Relaxed crystal structures

Ba3VO5 (P4/ncc), relaxed in r2SCAN+U:
{"group": "P4/ncc", "origin": 1, "cell": {"a": 7.287, "c": 11.93}, "sites": [["Ba", "8f", 0.1815, 0.1815, 0.25], ["Ba", "4c", 0, 0.5, 0.0037], ["V", "4b", 0, 0, 0], ["O", "16g", 0.1508, -0.1173, 0.0944], ["O", "4c", 0, 0.5, 0.2222]]}
